Relaxed structures from a DFT study of an adlayer of CN on Al-terminated RuAl(100)

They can include metastable forms and reference structures, such as a clean host or a free molecule. Learned potentials proposed many of the starting structures, and made any amorphous part.

A slab (Al48C16N16Ru36), relaxed in rev-vdW-DF2 with the first 48 atoms held:
116
Lattice="10.7907 0 0 -4.1503 9.9606 0 0 0 25" pbc="T T F"
Al 0 0 6
Al 4.15 0.83 6
Al 8.3 1.66 6
Al 1.66 2.49 6
Al 5.81 3.32 6
Al -0.83 4.15 6
Al 3.32 4.98 6
Al 7.471 5.81 6
Al 0.83 6.64 6
Al 4.98 7.471 6
Al -1.66 8.3 6
Al 2.49 9.131 6
Ru 2.075 0.415 7.496
Ru 6.225 1.245 7.496
Ru -0.415 2.075 7.496
Ru 3.735 2.905 7.496
Ru 7.886 3.735 7.496
Ru 1.245 4.565 7.496
Ru 5.395 5.395 7.496
Ru -1.245 6.225 7.496
Ru 2.905 7.056 7.496
Ru 7.055 7.886 7.496
Ru 0.415 8.716 7.496
Ru 4.565 9.546 7.496
Al 0 0 8.993
Al 4.15 0.83 8.993
Al 8.3 1.66 8.993
Al 1.66 2.49 8.993
Al 5.81 3.32 8.993
Al -0.83 4.15 8.993
Al 3.32 4.98 8.993
Al 7.471 5.81 8.993
Al 0.83 6.64 8.993
Al 4.98 7.471 8.993
Al -1.66 8.3 8.993
Al 2.49 9.131 8.993
Ru 2.075 0.415 10.489
Ru 6.225 1.245 10.489
Ru -0.415 2.075 10.489
Ru 3.735 2.905 10.489
Ru 7.886 3.735 10.489
Ru 1.245 4.565 10.489
Ru 5.395 5.395 10.489
Ru -1.245 6.225 10.489
Ru 2.905 7.056 10.489
Ru 7.055 7.886 10.489
Ru 0.415 8.716 10.489
Ru 4.565 9.546 10.489
Al 4.15 0.83 12.001
Al 8.258 1.688 11.959
Al 1.703 2.461 11.959
Al 5.811 3.32 12.001
Al -0.873 4.179 11.96
Al 3.363 4.951 11.959
Al 7.471 5.81 12.001
Al 0.787 6.669 11.959
Al 5.023 7.442 11.959
Al -1.66 8.301 12.001
Al 2.447 9.159 11.96
Al -4.107 9.932 11.959
Ru -0.415 2.075 13.359
Ru 1.245 4.565 13.359
Ru 2.905 7.055 13.359
Ru 4.565 9.546 13.359
Ru 2.063 0.423 13.601
Ru 6.237 1.237 13.601
Ru 3.723 2.913 13.602
Ru 7.898 3.727 13.601
Ru 5.383 5.403 13.601
Ru -1.233 6.218 13.601
Ru 7.043 7.894 13.601
Ru 0.427 8.707 13.601
Al 10.572 0.146 15.001
Al 4.15 0.83 15.028
Al 8.518 1.515 14.997
Al 1.445 2.634 14.995
Al 5.811 3.32 15.028
Al -0.609 4.003 15.002
Al 3.101 5.126 15.001
Al 7.471 5.81 15.028
Al 1.048 6.495 14.997
Al 4.764 7.615 14.996
Al -1.66 8.3 15.028
Al 2.71 8.984 15.002
C 1.784 0.607 15.537
C 6.516 1.05 15.535
C 3.447 3.099 15.537
C 8.178 3.542 15.535
C 5.105 5.588 15.536
C -0.954 6.03 15.535
C 6.766 8.08 15.536
C 0.706 8.523 15.536
N 9.543 0.832 16.507
N 0.422 3.317 16.507
N 2.073 5.812 16.507
N 3.74 8.298 16.507
N 1.474 0.81 16.677
N 6.824 0.841 16.675
N 3.141 3.309 16.677
N 8.492 3.34 16.675
N -0.645 5.82 16.674
N 4.794 5.791 16.677
N 1.02 8.319 16.675
N 6.46 8.29 16.677
C 4.149 0.831 16.989
C 5.815 3.318 16.989
C 7.47 5.811 16.989
C -1.656 8.297 16.989
C 9.543 0.833 17.712
C 0.422 3.317 17.712
C 2.073 5.813 17.712
C 3.741 8.298 17.712
N 4.149 0.832 18.154
N 5.819 3.316 18.154
N 7.469 5.813 18.154
N -1.652 8.296 18.154

A slab (Al48C16N16Ru36), relaxed in rev-vdW-DF2 with the first 48 atoms held:
116
Lattice="10.7907 0 0 -4.1503 9.9606 0 0 0 25" pbc="T T F"
Al 0 0 6
Al 4.15 0.83 6
Al 8.3 1.66 6
Al 1.66 2.49 6
Al 5.81 3.32 6
Al -0.83 4.15 6
Al 3.32 4.98 6
Al 7.471 5.81 6
Al 0.83 6.64 6
Al 4.98 7.471 6
Al -1.66 8.3 6
Al 2.49 9.131 6
Ru 2.075 0.415 7.496
Ru 6.225 1.245 7.496
Ru -0.415 2.075 7.496
Ru 3.735 2.905 7.496
Ru 7.886 3.735 7.496
Ru 1.245 4.565 7.496
Ru 5.395 5.395 7.496
Ru -1.245 6.225 7.496
Ru 2.905 7.056 7.496
Ru 7.055 7.886 7.496
Ru 0.415 8.716 7.496
Ru 4.565 9.546 7.496
Al 0 0 8.993
Al 4.15 0.83 8.993
Al 8.3 1.66 8.993
Al 1.66 2.49 8.993
Al 5.81 3.32 8.993
Al -0.83 4.15 8.993
Al 3.32 4.98 8.993
Al 7.471 5.81 8.993
Al 0.83 6.64 8.993
Al 4.98 7.471 8.993
Al -1.66 8.3 8.993
Al 2.49 9.131 8.993
Ru 2.075 0.415 10.489
Ru 6.225 1.245 10.489
Ru -0.415 2.075 10.489
Ru 3.735 2.905 10.489
Ru 7.886 3.735 10.489
Ru 1.245 4.565 10.489
Ru 5.395 5.395 10.489
Ru -1.245 6.225 10.489
Ru 2.905 7.056 10.489
Ru 7.055 7.886 10.489
Ru 0.415 8.716 10.489
Ru 4.565 9.546 10.489
Al 10.773 0.015 11.876
Al 4.171 0.82 11.876
Al 8.295 1.651 11.879
Al 1.642 2.505 11.876
Al 5.831 3.309 11.876
Al -0.836 4.142 11.878
Al 3.302 4.995 11.876
Al 7.491 5.8 11.876
Al 0.824 6.632 11.878
Al 4.962 7.487 11.876
Al -1.64 8.29 11.876
Al 2.485 9.124 11.878
Ru 2.091 0.438 13.472
Ru 6.257 1.205 13.534
Ru -0.466 2.089 13.532
Ru 3.749 2.928 13.472
Ru 7.918 3.693 13.532
Ru 1.194 4.579 13.532
Ru 5.41 5.419 13.472
Ru -1.214 6.184 13.532
Ru 2.854 7.068 13.53
Ru 7.072 7.907 13.472
Ru 0.447 8.673 13.53
Ru 4.516 9.559 13.535
Al 0.03 0.007 14.764
Al 4.147 0.856 14.769
Al 1.683 2.496 14.77
Al 5.805 3.351 14.764
Al 3.345 4.987 14.77
Al 7.466 5.834 14.77
Al 5.005 7.478 14.768
Al -1.663 8.326 14.77
Al -0.799 4.197 15.041
Al 0.861 6.687 15.045
Al 2.52 9.174 15.035
Al 8.33 1.704 15.052
C 1.97 0.256 15.473
C 6.143 1.485 15.502
C -0.178 2.091 15.503
C 3.624 2.746 15.472
C 7.808 3.961 15.503
C 1.484 4.581 15.503
C 5.288 5.237 15.473
C -1.322 6.452 15.504
C 3.143 7.069 15.502
C 6.951 7.722 15.472
C 0.336 8.941 15.502
C 4.818 9.562 15.502
N 0.543 2.204 16.469
N 5.97 2.201 16.462
N 2.204 4.697 16.469
N 7.635 4.67 16.469
N -1.492 7.162 16.47
N 3.872 7.183 16.461
N 0.16 9.657 16.461
N 5.547 9.679 16.461
N 3.364 2.366 16.581
N 5.028 4.856 16.582
N 6.699 7.336 16.581
N -2.431 9.83 16.583
N 2.714 9.466 16.84
C 8.508 1.972 16.993
C -0.619 4.467 16.98
C 1.044 6.962 16.984
C 2.741 9.509 18.03
N -0.56 4.556 18.141
N 1.123 7.079 18.142
N 8.547 2.032 18.157
